Relaxed structures: P63mc InN(11-20) on P63/mmc InGaO3(11-20)

2 cells of InN(11-20) on 1 of InGaO3(11-20), with [0001] along [1-100]; the film is strained by +0.5% and −1.9% in the plane and +0.9% along its normal. The learned potential PET-MAD placed the film on the substrate, for up to three pairs of terminations. DFT then relaxed up to 6 Å on each side of the interface, with the rest of the substrate held and the rest of the film rigid, and the same atoms of each slab alone.

The interface (22 Ga, 74 In, 52 N and 66 O atoms), relaxed in r2SCAN+rVV10:
214
Lattice="5.753 0 0 0 12.0271 0 0 0 53.76" pbc="T T F"
O 4.141 1.071 7.001
O 3.847 4.84 6.953
O 1.613 7.084 7.001
O 1.907 10.853 6.956
O 0.245 3.335 7.059
O 5.511 9.346 7.058
Ga 4.187 2.96 7.234
In 0.028 5.654 7.157
Ga 1.568 8.974 7.233
In 5.726 11.667 7.157
In 2.872 0.064 8.577
O 0.965 1.006 8.597
In 2.881 6.08 8.576
O 4.788 7.021 8.596
O 2.98 2.9 8.702
Ga 1.085 2.981 8.688
O 2.774 8.911 8.702
Ga 4.669 8.995 8.687
O 1.109 4.961 8.862
O 4.646 10.973 8.861
O 0.05 2.939 10.322
O 3.876 4.973 10.318
O 5.703 8.95 10.322
O 1.877 10.986 10.318
In 5.741 0.053 10.368
O 3.823 1.057 10.372
Ga 3.882 3.018 10.383
In 0.012 6.068 10.367
O 1.93 7.071 10.372
Ga 1.872 9.032 10.383
In 2.877 0 12.005
O 0.959 1.052 12.005
Ga 0.959 3.007 12.005
O 2.877 3.007 12.005
O 0.959 4.962 12.005
In 2.877 6.014 12.005
O 4.794 7.065 12.005
O 2.877 9.02 12.005
Ga 4.794 9.02 12.005
O 4.794 10.976 12.005
In 0 0 13.666
O 3.835 1.052 13.666
O 0 3.007 13.666
Ga 3.835 3.007 13.666
O 3.835 4.962 13.666
In 0 6.014 13.666
O 1.918 7.065 13.666
O 0 9.02 13.666
Ga 1.918 9.02 13.666
O 1.918 10.976 13.666
In 2.877 0 15.326
O 0.959 1.052 15.326
Ga 0.959 3.007 15.326
O 2.877 3.007 15.326
O 0.959 4.962 15.326
In 2.877 6.014 15.326
O 4.794 7.065 15.326
O 2.877 9.02 15.326
Ga 4.794 9.02 15.326
O 4.794 10.976 15.326
In 0 0 16.987
O 3.835 1.052 16.987
O 0 3.007 16.987
Ga 3.835 3.007 16.987
O 3.835 4.962 16.987
In 0 6.014 16.987
O 1.918 7.065 16.987
O 0 9.02 16.987
Ga 1.918 9.02 16.987
O 1.918 10.976 16.987
In 2.877 0 18.648
O 0.959 1.052 18.648
Ga 0.959 3.007 18.648
O 2.877 3.007 18.648
O 0.959 4.962 18.648
In 2.877 6.014 18.648
O 4.794 7.065 18.648
O 2.877 9.02 18.648
Ga 4.794 9.02 18.648
O 4.794 10.976 18.648
O 3.854 1.053 20.326
Ga 3.819 3.007 20.313
O 5.734 3.098 20.3
O 3.8 4.957 20.303
In 0.001 5.934 20.3
O 1.885 7.055 20.305
Ga 1.932 9.017 20.301
O 0.021 9.114 20.294
O 1.935 10.978 20.27
In 5.75 11.962 20.3
O 4.832 7.104 21.841
In 2.829 0.002 21.948
O 0.922 1.099 21.867
O 2.951 8.976 21.902
Ga 0.889 3.049 21.987
O 2.817 2.978 21.963
In 2.903 6.066 21.96
Ga 4.851 9.057 21.963
O 0.956 4.984 22.072
O 4.778 11.008 22.053
O 1.724 10.917 23.334
O 3.939 5.043 23.509
In 5.643 0.312 23.551
O 5.609 2.713 23.608
Ga 3.64 2.948 23.642
In 0.024 6.321 23.561
O 0.089 8.732 23.61
Ga 2.097 9.027 23.621
O 2.137 7.087 23.713
O 3.53 0.956 23.803
In 2.667 5.556 25.271
N 3.092 9.519 25.271
In 2.473 11.617 25.292
In 5.223 9.632 25.437
N 3.283 3.453 25.47
N 0.489 5.554 25.486
N 0.275 11.626 25.503
In 5.474 3.618 25.602
N 3.255 6.538 27.105
N 0.307 8.608 27.124
In 2.473 8.551 27.088
N 3.168 0.448 27.158
In 5.317 0.538 27.236
In 2.526 2.485 27.184
In 5.413 6.574 27.174
N 0.374 2.517 27.263
N 0.356 5.573 28.945
In 2.522 5.555 28.9
N 3.182 9.491 28.91
In 5.349 9.524 28.95
In 2.468 11.522 28.947
N 3.218 3.518 28.951
In 5.377 3.554 28.988
N 0.31 11.542 28.971
N 3.2 0.499 30.723
In 5.367 0.506 30.724
N 0.325 2.536 30.724
In 2.49 2.528 30.723
N 3.2 6.512 30.723
In 5.367 6.52 30.724
N 0.325 8.549 30.724
In 2.49 8.542 30.723
N 3.2 3.506 32.508
In 5.367 3.513 32.509
N 0.325 5.542 32.509
In 2.49 5.535 32.508
N 3.2 9.519 32.508
In 5.367 9.527 32.509
In 2.49 11.549 32.508
N 0.325 11.556 32.509
N 3.2 0.499 34.294
In 5.367 0.506 34.294
N 0.325 2.536 34.294
In 2.49 2.528 34.294
N 3.2 6.512 34.294
In 5.367 6.52 34.294
N 0.325 8.549 34.294
In 2.49 8.542 34.294
N 3.2 3.506 36.079
In 5.367 3.513 36.08
N 0.325 5.542 36.08
In 2.49 5.535 36.079
N 3.2 9.519 36.079
In 5.367 9.527 36.08
In 2.49 11.549 36.079
N 0.325 11.556 36.08
N 3.2 0.499 37.864
In 5.367 0.506 37.865
N 0.325 2.536 37.865
In 2.49 2.528 37.864
N 3.2 6.512 37.864
In 5.367 6.52 37.865
N 0.325 8.549 37.865
In 2.49 8.542 37.864
N 3.2 3.506 39.649
N 0.325 5.542 39.65
In 2.49 5.535 39.649
N 3.2 9.519 39.649
In 2.49 11.549 39.649
N 0.325 11.556 39.65
In 5.367 3.513 39.65
In 5.367 9.527 39.65
N 3.2 0.499 41.434
In 5.367 0.506 41.435
N 0.325 2.536 41.435
In 2.49 2.528 41.434
N 3.2 6.512 41.434
In 5.367 6.52 41.435
N 0.325 8.549 41.435
In 2.49 8.542 41.434
N 3.192 3.493 43.227
In 5.36 3.523 43.193
In 2.482 5.523 43.191
N 0.315 5.554 43.227
N 3.192 9.506 43.227
In 5.36 9.536 43.193
In 2.482 11.537 43.191
N 0.315 11.568 43.227
N 3.204 0.485 44.997
In 5.367 0.534 45.038
N 0.329 2.547 44.998
In 2.491 2.498 45.039
N 3.204 6.499 44.997
In 5.367 6.548 45.038
In 2.491 8.511 45.039
N 0.329 8.561 44.998
In 5.225 3.712 46.57
In 2.347 5.331 46.567
In 5.225 9.726 46.57
In 2.347 11.345 46.567
N 3.2 3.453 46.818
N 0.324 5.591 46.814
N 3.2 9.466 46.818
N 0.324 11.604 46.814

The strained slab of P63mc InN(11-20) alone (52 In and 52 N atoms), relaxed in r2SCAN+rVV10:
104
Lattice="5.753 0 0 0 12.0271 0 0 0 34.56" pbc="T T F"
N 3.181 3.462 6.543
N 0.304 5.587 6.544
N 3.181 9.475 6.543
N 0.304 11.6 6.544
In 5.217 3.697 6.769
In 2.341 5.352 6.769
In 5.217 9.71 6.769
In 2.341 11.365 6.769
In 5.357 0.528 8.323
In 2.481 2.507 8.322
In 5.357 6.542 8.323
In 2.481 8.521 8.322
N 3.196 0.493 8.36
N 0.32 2.543 8.36
N 3.196 6.506 8.36
N 0.32 8.556 8.36
N 3.187 3.495 10.137
N 0.31 5.555 10.139
N 3.187 9.509 10.137
N 0.31 11.568 10.139
In 5.353 3.523 10.159
In 2.476 5.527 10.158
In 5.353 9.537 10.158
In 2.476 11.54 10.158
N 3.194 0.5 11.924
In 5.361 0.508 11.925
N 0.318 2.537 11.925
In 2.484 2.53 11.924
N 3.194 6.514 11.924
In 5.361 6.521 11.925
In 2.484 8.543 11.924
N 0.318 8.551 11.925
N 3.194 3.507 13.709
In 5.361 3.514 13.71
N 0.318 5.544 13.71
In 2.484 5.536 13.709
N 3.194 9.521 13.709
In 5.361 9.528 13.71
N 0.318 11.557 13.71
In 2.484 11.55 13.709
N 3.194 0.5 15.494
In 5.361 0.508 15.495
N 0.318 2.537 15.495
In 2.484 2.53 15.494
N 3.194 6.514 15.494
In 5.361 6.521 15.495
In 2.484 8.543 15.494
N 0.318 8.551 15.495
N 3.194 3.507 17.28
In 5.361 3.514 17.28
N 0.318 5.544 17.28
In 2.484 5.536 17.28
N 3.194 9.521 17.28
In 5.361 9.528 17.28
N 0.318 11.557 17.28
In 2.484 11.55 17.28
N 3.194 0.5 19.065
In 5.361 0.508 19.066
N 0.318 2.537 19.066
In 2.484 2.53 19.065
N 3.194 6.514 19.065
In 5.361 6.521 19.066
In 2.484 8.543 19.065
N 0.318 8.551 19.066
N 3.194 3.507 20.85
In 2.484 5.536 20.85
N 3.194 9.521 20.85
In 2.484 11.55 20.85
In 5.361 3.514 20.851
N 0.318 5.544 20.851
In 5.361 9.528 20.851
N 0.318 11.557 20.851
N 3.194 0.5 22.635
In 5.361 0.508 22.636
N 0.318 2.537 22.636
In 2.484 2.53 22.635
N 3.194 6.514 22.635
In 5.361 6.521 22.636
In 2.484 8.543 22.635
N 0.318 8.551 22.636
N 3.185 3.494 24.428
In 5.353 3.524 24.393
In 2.476 5.525 24.392
N 0.308 5.556 24.428
N 3.185 9.508 24.428
In 5.353 9.538 24.393
In 2.476 11.539 24.392
N 0.308 11.569 24.428
N 3.198 0.487 26.198
In 5.361 0.536 26.238
N 0.322 2.549 26.198
In 2.484 2.499 26.24
N 3.198 6.5 26.198
In 5.361 6.55 26.238
In 2.484 8.513 26.24
N 0.322 8.562 26.198
In 5.218 3.713 27.771
In 2.341 5.333 27.768
In 5.218 9.727 27.771
In 2.341 11.346 27.768
N 3.193 3.454 28.018
N 0.317 5.592 28.015
N 3.193 9.468 28.018
N 0.317 11.606 28.015
